Relaxed structures from a DFT study of one Cs atom on free-standing pristine monolayer 1T-PtSe2

They can include metastable forms and reference structures, such as a clean host or a free molecule. Learned potentials proposed many of the starting structures, and made any amorphous part.

A slab (CsPt16Se32, net moment 1 μB), relaxed in r2SCAN+rVV10:
49
Lattice="14.737 0 0 -7.3685 12.7626 0 0 0 17" pbc="T T F"
Se 0.948 2.682 5.749
Se 4.688 2.709 5.719
Se 8.276 2.71 5.718
Se 12.018 2.681 5.75
Se 6.483 5.815 5.718
Se -4.574 12.246 5.749
Se 2.803 12.245 5.749
Se 6.483 12.254 5.747
Se -0.886 5.875 5.755
Se 2.797 5.873 5.757
Se 10.169 5.873 5.757
Se -2.725 9.061 5.755
Se 0.954 9.061 5.755
Se 4.636 9.07 5.75
Se 8.329 9.07 5.751
Se -0.885 12.252 5.757
Pt -0.885 1.62 7.076
Pt 2.81 1.624 7.06
Pt 6.483 1.622 7.074
Pt 10.155 1.625 7.059
Pt -2.73 4.809 7.08
Pt 0.959 4.809 7.079
Pt 4.644 4.807 7.074
Pt 8.322 4.807 7.074
Pt -4.571 7.997 7.08
Pt -0.886 7.999 7.084
Pt 2.799 7.997 7.08
Pt 6.483 7.984 7.06
Pt -6.41 11.19 7.076
Pt -2.726 11.191 7.079
Pt 0.955 11.191 7.08
Pt 4.639 11.19 7.076
Se 0.933 0.541 8.42
Se 12.036 0.54 8.42
Se 4.642 0.562 8.397
Se 8.324 0.562 8.397
Se -0.885 3.743 8.405
Se 2.806 3.742 8.397
Se 6.483 3.745 8.4
Se 10.16 3.743 8.398
Se -2.73 6.934 8.411
Se 0.958 6.935 8.411
Se 4.647 6.931 8.397
Se 8.32 6.93 8.398
Se -4.572 10.128 8.405
Se -0.886 10.128 8.411
Se 2.801 10.128 8.405
Se 6.484 10.158 8.42
Cs 6.483 12.257 11.282

A slab (CsPt16Se32, net moment 1 μB), relaxed in r2SCAN+rVV10:
49
Lattice="14.737 0 0 -7.3685 12.7626 0 0 0 17" pbc="T T F"
Se 4.604 2.608 5.766
Se 0.918 2.656 5.794
Se 8.288 2.656 5.795
Se 11.972 2.664 5.783
Se -0.926 5.85 5.787
Se 2.764 5.857 5.793
Se 6.444 5.857 5.793
Se 10.133 5.85 5.787
Se -2.765 9.044 5.794
Se 0.918 9.037 5.784
Se 4.603 9.047 5.792
Se 8.289 9.037 5.784
Se 2.772 12.226 5.789
Se 6.435 12.226 5.789
Se -4.553 12.263 5.758
Se -0.976 12.262 5.759
Pt -0.916 1.599 7.112
Pt 2.767 1.599 7.117
Pt 6.44 1.599 7.118
Pt 10.123 1.6 7.112
Pt -2.765 4.787 7.116
Pt 0.921 4.786 7.113
Pt 4.604 4.783 7.111
Pt 8.286 4.786 7.113
Pt -4.606 7.978 7.115
Pt -0.924 7.978 7.114
Pt 2.762 7.971 7.112
Pt 6.445 7.971 7.111
Pt -6.439 11.171 7.099
Pt -2.765 11.172 7.117
Pt 0.91 11.171 7.099
Pt 4.603 11.165 7.125
Se 0.924 0.527 8.436
Se 4.604 0.535 8.444
Se 8.284 0.527 8.436
Se 11.972 0.548 8.434
Se -0.92 3.725 8.442
Se 2.764 3.724 8.441
Se 6.443 3.724 8.442
Se 10.128 3.725 8.442
Se -2.765 6.913 8.445
Se 0.921 6.912 8.437
Se 8.286 6.912 8.436
Se -4.606 10.109 8.436
Se -0.924 10.109 8.436
Se 4.604 6.962 8.472
Se 2.785 10.069 8.464
Se 6.422 10.069 8.464
Cs 4.611 11.132 11.242

A slab (CsPt16Se32, net moment 1 μB), relaxed in r2SCAN+rVV10:
49
Lattice="14.737 0 0 -7.3685 12.7626 0 0 0 17" pbc="T T F"
Se 4.603 2.603 5.719
Se 2.755 5.858 5.748
Se 6.449 5.858 5.748
Se 0.922 9.034 5.75
Se 4.603 9.042 5.745
Se 8.283 9.034 5.748
Se 2.769 12.232 5.75
Se 6.437 12.234 5.747
Se -4.559 12.261 5.719
Se -0.975 12.262 5.718
Se 0.917 2.661 5.756
Se 8.288 2.661 5.757
Se 11.971 2.663 5.755
Se -0.926 5.849 5.754
Se 10.132 5.849 5.755
Se -2.766 9.04 5.757
Pt -0.922 1.597 7.079
Pt 2.764 1.595 7.074
Pt 6.441 1.595 7.074
Pt 10.127 1.597 7.08
Pt 0.919 4.786 7.079
Pt 4.603 4.774 7.058
Pt 8.286 4.786 7.079
Pt 11.971 4.787 7.084
Pt -4.607 7.98 7.079
Pt -0.925 7.98 7.079
Pt 2.759 7.976 7.075
Pt 6.447 7.977 7.074
Pt -6.438 11.175 7.058
Pt -2.765 11.172 7.074
Pt 0.905 11.176 7.058
Pt 4.604 11.17 7.075
Se 0.925 0.53 8.396
Se 4.603 0.533 8.401
Se 8.28 0.53 8.396
Se 11.971 0.53 8.405
Se -0.922 3.723 8.411
Se 2.767 3.72 8.396
Se 6.439 3.719 8.397
Se 10.127 3.723 8.411
Se -2.766 6.917 8.41
Se 0.921 6.916 8.405
Se 4.603 6.944 8.416
Se 8.284 6.916 8.404
Se -4.607 10.113 8.397
Se -0.925 10.112 8.398
Se 2.788 10.088 8.42
Se 6.42 10.09 8.417
Cs 4.616 9.036 11.282

A slab (CsPt16Se32, net moment 1 μB), relaxed in r2SCAN+rVV10:
49
Lattice="14.737 0 0 -7.3685 12.7626 0 0 0 17" pbc="T T F"
Cs 11.954 0.605 5.79
Se 0.893 2.677 8.484
Se 4.605 2.656 8.506
Se 8.29 2.652 8.517
Se 12.039 2.727 8.488
Se -0.925 5.819 8.495
Se 2.759 5.851 8.511
Se 6.448 5.852 8.507
Se 10.137 5.854 8.526
Se -2.758 9.036 8.53
Se 0.916 9.039 8.516
Se 4.604 9.038 8.507
Se 8.294 9.039 8.519
Se -4.603 12.228 8.523
Se -0.929 12.222 8.521
Se 2.735 12.216 8.531
Se 6.464 12.223 8.53
Pt -0.914 1.602 9.839
Pt 2.763 1.593 9.841
Pt 6.442 1.59 9.835
Pt 10.123 1.597 9.847
Pt 0.92 4.788 9.836
Pt 4.605 4.784 9.833
Pt 8.289 4.786 9.838
Pt 2.761 7.975 9.839
Pt 6.447 7.974 9.84
Pt 4.602 11.164 9.841
Pt -2.759 4.803 9.855
Pt -4.605 7.977 9.853
Pt -0.923 7.975 9.856
Pt -6.438 11.16 9.854
Pt -2.765 11.166 9.85
Pt 0.902 11.156 9.851
Se 0.914 0.539 11.171
Se 4.638 0.518 11.189
Se 8.217 0.493 11.21
Se 11.972 0.54 11.163
Se -0.912 3.719 11.166
Se 2.762 3.72 11.156
Se 6.446 3.718 11.156
Se 10.132 3.723 11.168
Se -2.771 6.907 11.182
Se 0.922 6.909 11.163
Se 4.605 6.91 11.163
Se 8.282 6.909 11.171
Se -4.608 10.106 11.173
Se -0.923 10.147 11.2
Se 2.765 10.103 11.166
Se 6.437 10.1 11.172

A slab (CsPt16Se32, net moment 1 μB), relaxed in r2SCAN+rVV10:
49
Lattice="14.737 0 0 -7.3685 12.7626 0 0 0 17" pbc="T T F"
Se 0.921 2.663 5.784
Se 4.599 2.655 5.793
Se 8.332 2.686 5.769
Se 11.92 2.688 5.764
Se -0.926 5.848 5.797
Se 10.129 5.79 5.764
Se 2.76 5.853 5.789
Se 6.449 5.852 5.798
Se -2.761 9.04 5.784
Se 0.921 9.037 5.789
Se 4.6 9.038 5.785
Se 8.288 9.052 5.791
Se -4.613 12.227 5.792
Se -0.929 12.229 5.793
Se 2.765 12.232 5.798
Se 6.455 12.225 5.79
Pt 2.767 1.598 7.111
Pt 6.45 1.597 7.112
Pt 10.124 1.599 7.122
Pt 13.808 1.602 7.102
Pt 0.919 4.787 7.117
Pt 4.604 4.785 7.115
Pt 8.288 4.78 7.122
Pt 11.968 4.784 7.121
Pt -0.923 7.976 7.117
Pt 2.761 7.976 7.118
Pt 6.446 7.968 7.115
Pt 10.132 7.968 7.102
Pt -6.447 11.169 7.126
Pt -2.759 11.171 7.111
Pt 0.918 11.169 7.114
Pt 4.597 11.172 7.114
Se 8.285 0.533 8.445
Se 11.975 0.538 8.44
Se -0.927 3.72 8.438
Se 2.764 3.721 8.438
Se 6.446 3.719 8.444
Se 10.127 3.721 8.448
Se -2.768 6.911 8.439
Se 0.92 6.913 8.448
Se 4.603 6.91 8.446
Se 8.294 6.913 8.44
Se -0.923 10.107 8.437
Se 2.759 10.105 8.445
Se 6.432 10.096 8.436
Se 0.962 0.53 8.464
Se 4.565 0.51 8.468
Se -4.588 10.141 8.463
Cs -6.434 11.181 11.236
